Relaxed structures from a DFT study of gaseous AlCl(OiPr); name: chloro(isopropoxo)aluminium

They can include metastable forms and fragments. An ion may have rearranged or come apart. Learned potentials proposed many of the starting structures.

The neutral form of AlCl(OiPr) (1 Al, 3 C, 1 Cl, 7 H and 1 O atoms, doublet), relaxed in ωB97X-D3(BJ):
13
pbc="F F F"
Al -2.453 -0.296 -0.862
Cl -3.078 0.018 1.139
C 0.635 -1.176 0.433
C 0.422 -0.081 -0.606
C 0.494 1.317 -0.001
O -0.824 -0.266 -1.269
H 0.559 -2.17 -0.035
H -0.123 -1.103 1.23
H 1.63 -1.088 0.896
H 1.202 -0.171 -1.383
H 1.484 1.499 0.447
H 0.319 2.081 -0.775
H -0.267 1.434 0.788

The cation of AlCl(OiPr) (1 Al, 3 C, 1 Cl, 7 H and 1 O atoms, charge +1, singlet), relaxed in ωB97X-D3(BJ):
13
pbc="F F F"
Al -1.663 0.385 -1.067
Cl -3.318 1.473 -1.406
C 0.785 -1.255 0.882
C 0.527 -0.385 -0.33
C 0.152 1.064 0.029
O -0.605 -0.899 -1.09
H 0.957 -2.291 0.558
H -0.076 -1.245 1.57
H 1.678 -0.908 1.425
H 1.397 -0.375 -1.004
H 0.903 1.631 0.601
H 0.005 1.707 -0.881
H -0.742 1.098 0.714

The anion of AlCl(OiPr) (1 Al, 3 C, 1 Cl, 7 H and 1 O atoms, charge -1, singlet), relaxed in ωB97X-D3(BJ):
13
pbc="F F F"
Al -1.458 -1.388 2.144
Cl -0.628 0.47 3.293
C -0.623 1.084 -0.436
C 0.173 -0.115 0.085
C 1.056 -0.718 -1.011
O -0.692 -1.099 0.578
H 0.043 1.87 -0.837
H -1.31 0.76 -1.237
H -1.217 1.516 0.383
H 0.831 0.254 0.898
H 1.773 0.024 -1.407
H 1.622 -1.575 -0.612
H 0.43 -1.082 -1.843
